Relaxed surfaces of Si3As3Sb (C2/m)

Miller indices refer to the conventional cell with roughly a = 15.9 Å, b = 3.7 Å, c = 13.3 Å, beta = 116.1°. A slab's termination, or an adsorbate's site, needn't be the most stable one. Unless it was free, the lattice is the bulk crystal's, which may come from another functional.

A (100) slab (12 As, 4 Sb and 12 Si atoms), relaxed in r2SCAN+D4:
28
Lattice="3.7223 0 0 0 13.1701 0 0 0 26.1762" pbc="T T F"
As 1.861 4.717 7.143
As 0 8.082 7.2
Si 1.861 6.882 8.09
Si 0 4.037 8.498
As 1.861 11.184 8.52
Sb 0 1.444 8.554
Si 0 9.733 8.894
Si 1.861 6.377 10.366
Sb 1.861 1.529 10.661
As 0 4.925 10.732
Si 1.861 12.101 10.743
Si 0 9.23 11.168
As 1.861 8.035 12.058
As 0 11.404 12.094
As 0 1.372 14.083
As 1.861 4.741 14.119
Si 0 3.546 15.008
Si 1.861 0.674 15.433
As 0 7.851 15.444
Sb 1.861 11.247 15.515
Si 1.861 6.398 15.81
Si 0 3.042 17.282
Sb 0 11.332 17.623
As 1.861 1.591 17.657
Si 0 8.739 17.678
Si 1.861 5.894 18.086
As 0 4.694 18.976
As 1.861 8.058 19.033
